Relaxed structures: Ima2 Ba2In2O5(100) on Fm-3m CsF(100)

1 cell of Ba2In2O5(100) on 2 of CsF(100), with [010] along [001]; the film is strained by −0.2% and −2.6% in the plane and +1.7% along its normal. The learned potential PET-MAD placed the film on the substrate, for up to three pairs of terminations. DFT then relaxed up to 6 Å on each side of the interface, with the rest of the substrate held and the rest of the film rigid, and the same atoms of each slab alone.

The interface (12 Ba, 14 Cs, 14 F, 12 In and 30 O atoms), relaxed in r2SCAN+rVV10:
82
Lattice="4.2077 4.2077 0 -4.2077 4.2077 0 0 0 60.48" pbc="T T F"
Cs -0.002 4.209 6.762
Cs 4.205 4.209 6.762
F 2.099 2.104 6.873
F 2.099 6.312 6.873
F -0.001 0.008 9.706
F -0.001 4.216 9.706
Cs -2.097 2.112 9.776
Cs 2.111 2.112 9.776
Cs 0 0 12.764
F -2.104 2.104 12.764
F 2.104 2.104 12.764
Cs 0 4.208 12.764
F 0 0 15.74
Cs -2.104 2.104 15.74
Cs 2.104 2.104 15.74
F 0 4.208 15.74
Cs 0 0 18.715
F -2.104 2.104 18.715
F 2.104 2.104 18.715
Cs 0 4.208 18.715
F -0.029 4.185 21.672
Cs 2.107 6.281 21.698
Cs -2.057 6.357 21.668
F -4.128 4.246 21.841
F -1.917 6.488 24.416
Cs -0.006 4.175 24.813
Cs -3.98 4.314 24.92
F 2.053 5.881 25.753
O -1.441 4.24 27.208
In -2.181 2.54 27.693
O 1.46 6.023 29.405
O 1.507 2.5 29.769
Ba -0.52 4.331 30.021
Ba 3.494 4.203 30.135
O -2.693 4.258 31.803
O -0.649 2.13 31.884
In 1.47 2.181 31.852
O -0.59 6.388 31.999
O 1.504 4.314 32.124
In 1.498 6.4 32.108
Ba -0.635 4.239 33.827
Ba 3.659 4.329 33.826
O 1.215 2.078 34.295
O 1.597 6.686 34.294
In 1.869 2.312 36.218
O 2.559 4.291 36.217
O -0.604 5.343 36.219
In 1.378 6.022 36.218
O 1.21 2.08 38.14
O 1.598 6.688 38.14
Ba -0.636 4.24 38.611
Ba 3.662 4.327 38.61
O 1.527 4.305 40.343
O -0.612 6.376 40.347
In 1.493 2.2 40.463
In 1.494 6.407 40.463
O -0.611 2.169 40.578
O -2.682 4.305 40.582
Ba 3.573 4.239 42.316
Ba -0.548 4.329 42.315
O 1.597 2.478 42.783
O 1.215 6.285 42.784
O -0.605 1.135 44.708
In 1.378 1.814 44.706
O -1.649 4.291 44.706
In 1.869 6.52 44.707
O 1.598 2.48 46.628
O 1.21 6.287 46.629
Ba 3.572 4.24 47.1
Ba -0.546 4.327 47.098
O -0.625 2.186 48.783
O -2.707 4.287 48.835
In 1.5 6.409 48.854
In 1.508 2.208 49.052
O 1.548 4.337 49.052
O -0.572 6.399 49.092
Ba 3.692 4.391 50.788
Ba -0.598 4.223 50.96
O 1.222 2.092 51.12
O 1.722 6.561 51.386
In 1.175 6.102 53.239
O -0.221 4.867 53.643

The strained slab of Ima2 Ba2In2O5(100) alone (12 Ba, 12 In and 30 O atoms), relaxed in r2SCAN+rVV10:
54
Lattice="4.2077 4.2077 0 -4.2077 4.2077 0 0 0 40.32" pbc="T T F"
O -1.033 3.941 6.727
In -2.208 2.667 7.415
O 1.351 6.158 9.084
O 1.609 2.472 9.492
Ba -0.442 4.315 9.739
Ba 3.533 4.197 9.827
O -2.651 4.258 11.508
O -0.606 2.137 11.565
In 1.523 2.175 11.567
O -0.545 6.393 11.741
O 1.541 4.323 11.802
In 1.541 6.408 11.822
Ba -0.589 4.244 13.531
Ba 3.706 4.334 13.53
O 1.261 2.082 13.999
O 1.643 6.691 13.998
In 1.915 2.317 15.922
O 2.606 4.296 15.921
O -0.558 5.348 15.923
In 1.424 6.027 15.921
O 1.257 2.085 17.844
O 1.645 6.693 17.843
Ba -0.59 4.245 18.315
Ba 3.708 4.332 18.313
O 1.573 4.31 20.046
O -0.565 6.381 20.051
In 1.54 2.205 20.167
In 1.54 6.412 20.166
O -0.565 2.174 20.282
O -2.636 4.31 20.285
Ba 3.619 4.244 22.019
Ba -0.502 4.334 22.018
O 1.643 2.483 22.486
O 1.261 6.29 22.487
O -0.558 1.14 24.411
In 1.424 1.819 24.41
In -2.293 2.317 24.41
O -1.602 4.296 24.409
O 1.645 2.485 26.332
O 1.257 6.292 26.332
Ba 3.618 4.245 26.803
Ba -0.5 4.332 26.802
O -0.579 2.191 28.487
O -2.66 4.292 28.539
In 1.547 6.414 28.558
In 1.555 2.213 28.755
O 1.595 4.342 28.756
O -0.526 6.404 28.796
Ba 3.739 4.396 30.492
Ba -0.552 4.228 30.664
O 1.268 2.096 30.824
O 1.769 6.566 31.09
In 1.221 6.107 32.942
O -0.174 4.872 33.347
